Relaxed point defects in VTiMoN3 (P-62c)

Each is one defect in a periodic cell, named by the atoms that it adds and removes. Nearby atoms may have rearranged, and its site needn't be the most stable one. Unless it was free, the lattice is the bulk crystal's, which may come from another functional.

One interstitial H atom (HMo12N36Ti12V12), relaxed in r2SCAN with the lattice free:
73
Lattice="-7.3154 -4.2243 0 7.3151 -4.2238 0 0 0 10.9096" pbc="T T T"
N -0.793 -7.059 0.02
N -3.22 -5.616 0.038
N 1.644 -5.585 0.02
N -5.746 -4.218 0.03
N -0.843 -4.21 0.017
N 4.035 -4.212 0.02
N -3.215 -2.812 0.036
N 1.645 -2.834 0.018
N -0.795 -1.361 0.019
V 0.001 -8.437 1.385
Mo -2.434 -7.031 1.387
Mo 2.442 -7.029 1.382
Ti -4.874 -5.622 1.386
Ti 0.003 -5.622 1.386
Ti 4.883 -5.617 1.387
V -2.434 -4.212 1.384
V 2.443 -4.212 1.385
Mo 0.003 -2.803 1.384
N -0.791 -7.06 2.748
N -3.229 -5.59 2.748
N 1.648 -5.591 2.746
N -5.721 -4.212 2.747
N -0.845 -4.212 2.746
N 4.031 -4.212 2.749
N -3.231 -2.837 2.747
N 1.647 -2.835 2.746
N -0.79 -1.367 2.749
V 0.004 -8.437 4.11
Ti -2.435 -7.029 4.11
Ti 2.442 -7.029 4.11
Mo -4.873 -5.621 4.11
Mo 0.004 -5.621 4.11
Mo 4.88 -5.621 4.11
V -2.435 -4.213 4.11
V 2.442 -4.213 4.11
Ti 0.004 -2.804 4.11
N -0.791 -7.06 5.473
N -3.229 -5.59 5.473
N 1.648 -5.591 5.475
N -5.721 -4.212 5.474
N -0.845 -4.212 5.475
N 4.031 -4.212 5.472
N -3.231 -2.837 5.474
N 1.647 -2.835 5.474
N -0.79 -1.367 5.472
V 0.001 -8.437 6.836
Mo -2.434 -7.031 6.834
Mo 2.442 -7.029 6.838
Ti -4.874 -5.622 6.834
Ti 0.003 -5.622 6.835
Ti 4.883 -5.617 6.834
V -2.434 -4.212 6.837
V 2.443 -4.212 6.836
Mo 0.003 -2.803 6.837
N -0.793 -7.059 8.201
N -3.22 -5.616 8.183
N 1.644 -5.585 8.201
N -5.746 -4.218 8.191
N -0.843 -4.21 8.204
N 4.035 -4.212 8.201
N -3.215 -2.811 8.185
N 1.645 -2.834 8.203
N -0.795 -1.362 8.202
V -0.003 -8.433 9.565
Ti -2.432 -7.032 9.565
Ti 2.413 -6.971 9.565
Mo 0.001 -5.616 9.565
Mo 4.88 -5.615 9.565
H -4.021 -4.205 9.565
V -2.378 -4.204 9.565
V 2.441 -4.209 9.565
Ti 0.003 -2.802 9.565
Mo 2.42 -1.429 9.565
